Relaxed structures from a DFT study of Ti at the coincidence interface of Cu(111) with N-terminated wurtzite AlN(000-1)

They can include metastable forms and reference structures, such as a clean host or a free molecule. Learned potentials proposed many of the starting structures, and made any amorphous part.

A slab (Al36Cu87N36Ti, net moment 4.8 μB), relaxed in r2SCAN with the first 31 atoms held:
160
Lattice="8.849 2.1896 0 -6.3207 6.5687 0 0 0 35.87" pbc="T T F"
N 1.267 1.196 14.029
N 4.219 1.945 14.029
N 7.164 2.667 14.021
N -0.851 3.387 14.015
N 2.095 4.127 14.029
N 5.051 4.865 14.015
N -2.94 5.584 14.015
N -0.003 6.316 14.021
N 2.949 7.043 14.021
Al 0.829 2.896 14.648
Al 3.787 3.656 14.648
Al -3.355 7.284 14.648
Al -4.211 4.38 14.658
Al 6.729 4.367 14.658
Al -1.257 5.089 14.658
Al 1.676 5.836 14.672
Al -0.412 8.021 14.672
Al 2.525 8.737 14.672
Cu -0.004 0.984 17.049
Cu 6.314 3.134 16.995
Cu -1.249 3.168 16.955
Cu -2.552 5.348 16.955
Cu 0.017 5.346 16.995
Cu 2.546 5.334 17.049
Cu 5.061 5.319 16.955
Cu -5.071 5.355 16.995
Cu -1.282 7.519 17.049
Cu 1.263 7.531 16.978
Cu 2.513 0.97 17.111
Cu 3.792 3.136 17.111
Cu 1.276 3.161 17.111
N 0.842 2.909 6.502
N 4.634 6.559 6.502
N -0.423 8.018 6.501
N 3.791 3.639 6.729
N 6.741 4.369 6.729
N -1.265 5.098 6.729
N 1.684 5.828 6.728
N -3.372 7.288 6.729
N 2.527 8.748 6.728
Al 1.244 1.284 7.069
Al 4.289 1.914 7.068
Al 7.104 2.61 7.066
Al -0.767 3.373 7.067
Al 2.048 4.07 7.069
Al 5.035 4.933 7.067
Al -3.008 5.53 7.067
Al -0.021 6.393 7.066
Al 3.025 7.023 7.066
N 1.265 1.201 9.017
N 4.208 1.938 9.017
N 7.166 2.669 9.015
N -0.848 3.396 9.016
N 2.109 4.129 9.017
N 5.055 4.851 9.016
N -2.947 5.59 9.016
N 0.001 6.31 9.015
N 2.943 7.047 9.015
Al 0.842 2.908 9.585
Al 3.79 3.639 9.596
Al 6.74 4.368 9.592
Al -1.264 5.098 9.592
Al 1.684 5.829 9.594
Al 4.634 6.56 9.58
Al -3.372 7.289 9.596
Al -0.423 8.018 9.583
Al 2.527 8.748 9.594
N 0.842 2.907 11.512
N 3.789 3.64 11.519
N 6.738 4.367 11.511
N -1.262 5.097 11.512
N 1.685 5.829 11.515
N 4.634 6.562 11.505
N -3.37 7.29 11.519
N -0.423 8.017 11.508
N 2.526 8.749 11.515
Al 1.263 1.203 12.104
Al 4.216 1.938 12.104
Al 7.161 2.665 12.099
Al -0.847 3.392 12.094
Al 2.102 4.127 12.104
Al 5.054 4.86 12.094
Al -2.947 5.584 12.094
Al 0 6.315 12.099
Al 2.949 7.046 12.099
Cu -0.009 2.423 19.118
Cu 5.069 2.406 19.134
Cu 7.582 2.408 19.107
Cu -3.805 4.604 19.064
Cu -1.267 4.615 19.059
Cu 1.265 4.625 19.134
Cu 3.799 4.611 19.122
Cu 6.326 4.602 19.06
Cu -5.075 6.791 19.134
Cu -2.533 6.788 19.121
Cu 0.006 6.798 19.11
Cu 2.521 6.801 19.113
Cu 2.525 2.421 19.165
Cu -2.534 3.872 21.12
Cu -1.277 1.674 21.153
Cu 1.252 1.682 21.188
Cu 3.791 1.68 21.187
Cu 6.322 1.674 21.182
Cu -0.01 3.873 21.158
Cu 2.525 3.886 21.196
Cu 5.057 3.874 21.163
Cu -3.799 6.057 21.169
Cu -1.261 6.055 21.154
Cu 1.264 6.068 21.187
Cu 3.789 6.071 21.169
Cu 2.518 8.247 21.185
Cu -0.015 0.942 23.237
Cu 2.514 0.951 23.244
Cu -1.273 3.128 23.197
Cu 1.255 3.15 23.242
Cu 3.786 3.147 23.239
Cu 6.311 3.131 23.23
Cu -2.528 5.326 23.205
Cu 0.002 5.322 23.229
Cu 5.057 5.337 23.212
Cu -1.268 7.511 23.23
Cu -5.073 5.331 23.257
Cu 2.522 5.349 23.268
Cu 1.261 7.51 23.269
Cu -1.257 4.555 25.247
Cu -0.01 2.381 25.274
Cu 2.517 2.41 25.303
Cu 5.037 2.408 25.291
Cu 7.569 2.384 25.311
Cu -3.782 4.615 25.27
Cu 1.278 4.617 25.348
Cu 3.812 4.631 25.281
Cu 6.312 4.585 25.275
Cu -0.004 6.74 25.302
Cu -5.096 6.783 25.321
Cu -2.535 6.781 25.271
Cu 2.484 6.803 25.425
Cu -1.328 1.623 27.325
Cu 3.805 1.63 27.339
Cu 6.257 1.563 27.285
Cu -2.507 3.844 27.32
Cu 0.065 3.768 27.312
Cu 2.665 3.91 27.308
Cu -1.294 5.916 27.276
Cu -3.842 6.122 27.319
Cu 3.841 6.208 27.34
Cu 1.276 1.707 27.372
Cu 5.075 3.88 27.374
Cu 2.486 8.324 27.627
Ti 1.235 5.997 27.988
Cu 6.807 2.429 29.345
Cu -3.244 5.033 29.337
Cu -1.328 7.042 29.327
Cu 2.478 1.04 29.36
Cu -0.172 1.959 29.367
Cu 4.27 2.809 29.447
Cu 1.656 3.55 29.389
Cu -0.837 4.482 29.367
Cu 6.191 4.782 29.429
Cu 3.677 5.112 29.362

A slab (Al36Cu87N36Ti, net moment 6.9 μB), relaxed in r2SCAN with the first 31 atoms held:
160
Lattice="8.849 2.1896 0 -6.3207 6.5687 0 0 0 35.87" pbc="T T F"
N 1.267 1.196 14.029
N 4.219 1.945 14.029
N 7.164 2.667 14.021
N -0.851 3.387 14.015
N 2.095 4.127 14.029
N 5.051 4.865 14.015
N -2.94 5.584 14.015
N -0.003 6.316 14.021
N 2.949 7.043 14.021
Al 0.829 2.896 14.648
Al 3.787 3.656 14.648
Al -3.355 7.284 14.648
Al -4.211 4.38 14.658
Al 6.729 4.367 14.658
Al -1.257 5.089 14.658
Al 1.676 5.836 14.672
Al -0.412 8.021 14.672
Al 2.525 8.737 14.672
Cu -0.004 0.984 17.049
Cu 6.314 3.134 16.995
Cu -1.249 3.168 16.955
Cu -2.552 5.348 16.955
Cu 0.017 5.346 16.995
Cu 2.546 5.334 17.049
Cu 5.061 5.319 16.955
Cu -5.071 5.355 16.995
Cu -1.282 7.519 17.049
Cu 1.263 7.531 16.978
Cu 2.513 0.97 17.111
Cu 3.792 3.136 17.111
Cu 1.276 3.161 17.111
N 0.842 2.909 6.502
N 4.634 6.559 6.502
N -0.423 8.018 6.501
N 3.791 3.639 6.729
N 6.741 4.369 6.729
N -1.265 5.098 6.729
N 1.684 5.828 6.728
N -3.372 7.288 6.729
N 2.527 8.748 6.728
Al 1.244 1.284 7.069
Al 4.289 1.914 7.068
Al 7.104 2.61 7.066
Al -0.767 3.373 7.067
Al 2.048 4.07 7.069
Al 5.035 4.933 7.067
Al -3.008 5.53 7.067
Al -0.021 6.393 7.066
Al 3.025 7.023 7.066
N 1.265 1.201 9.017
N 4.208 1.938 9.017
N 7.166 2.669 9.015
N -0.848 3.396 9.016
N 2.109 4.129 9.017
N 5.055 4.851 9.016
N -2.947 5.59 9.016
N 0.001 6.31 9.015
N 2.943 7.047 9.015
Al 0.842 2.908 9.585
Al 3.79 3.639 9.596
Al 6.74 4.368 9.592
Al -1.264 5.098 9.592
Al 1.684 5.829 9.594
Al 4.634 6.56 9.58
Al -3.372 7.289 9.596
Al -0.423 8.018 9.583
Al 2.527 8.748 9.594
N 0.842 2.907 11.512
N 3.789 3.64 11.519
N 6.738 4.367 11.511
N -1.262 5.097 11.512
N 1.685 5.829 11.515
N 4.634 6.562 11.505
N -3.37 7.29 11.519
N -0.423 8.017 11.508
N 2.526 8.749 11.515
Al 1.263 1.203 12.104
Al 4.216 1.938 12.104
Al 7.161 2.665 12.099
Al -0.847 3.392 12.094
Al 2.102 4.127 12.104
Al 5.054 4.86 12.094
Al -2.947 5.584 12.094
Al 0 6.315 12.099
Al 2.949 7.046 12.099
Cu -0.009 2.423 19.118
Cu 5.069 2.406 19.134
Cu 7.582 2.408 19.107
Cu -3.805 4.604 19.064
Cu -1.267 4.615 19.059
Cu 1.265 4.625 19.134
Cu 3.799 4.611 19.122
Cu 6.326 4.602 19.06
Cu -5.075 6.791 19.134
Cu -2.533 6.788 19.121
Cu 0.006 6.798 19.11
Cu 2.521 6.801 19.113
Cu 2.525 2.421 19.165
Cu -2.534 3.872 21.12
Cu -1.277 1.674 21.153
Cu 1.252 1.682 21.188
Cu 3.791 1.68 21.187
Cu 6.322 1.674 21.182
Cu -0.01 3.873 21.158
Cu 2.525 3.886 21.196
Cu 5.057 3.874 21.163
Cu -3.799 6.057 21.169
Cu -1.261 6.055 21.154
Cu 1.264 6.068 21.187
Cu 3.789 6.071 21.169
Cu 2.518 8.247 21.185
Cu -0.015 0.942 23.237
Cu 2.514 0.951 23.244
Cu -1.273 3.128 23.197
Cu 1.255 3.15 23.242
Cu 3.786 3.147 23.239
Cu 6.311 3.131 23.23
Cu -2.528 5.326 23.205
Cu 0.002 5.322 23.229
Cu 5.057 5.337 23.212
Cu -1.268 7.511 23.23
Cu -5.073 5.331 23.257
Cu 2.522 5.349 23.268
Cu 1.261 7.51 23.269
Cu -1.257 4.555 25.247
Cu -0.01 2.381 25.274
Cu 2.517 2.41 25.303
Cu 5.037 2.408 25.291
Cu 7.569 2.384 25.311
Cu -3.782 4.615 25.27
Cu 1.278 4.617 25.348
Cu 3.812 4.631 25.281
Cu 6.312 4.585 25.275
Cu -0.004 6.74 25.302
Cu -5.096 6.783 25.321
Cu -2.535 6.781 25.271
Cu 2.484 6.803 25.425
Cu -1.328 1.623 27.325
Cu 3.805 1.63 27.339
Cu 6.257 1.563 27.285
Cu -2.507 3.844 27.32
Cu 0.065 3.768 27.312
Cu 2.665 3.91 27.308
Cu -1.294 5.916 27.276
Cu -3.842 6.122 27.319
Cu 3.841 6.208 27.34
Cu 1.276 1.707 27.372
Cu 5.075 3.88 27.374
Cu 2.486 8.324 27.627
Ti 1.235 5.997 27.988
Cu 6.807 2.429 29.345
Cu -3.244 5.033 29.337
Cu -1.328 7.042 29.327
Cu 2.478 1.04 29.36
Cu -0.172 1.959 29.367
Cu 4.27 2.809 29.447
Cu 1.656 3.55 29.389
Cu -0.837 4.482 29.367
Cu 6.191 4.782 29.429
Cu 3.677 5.112 29.362
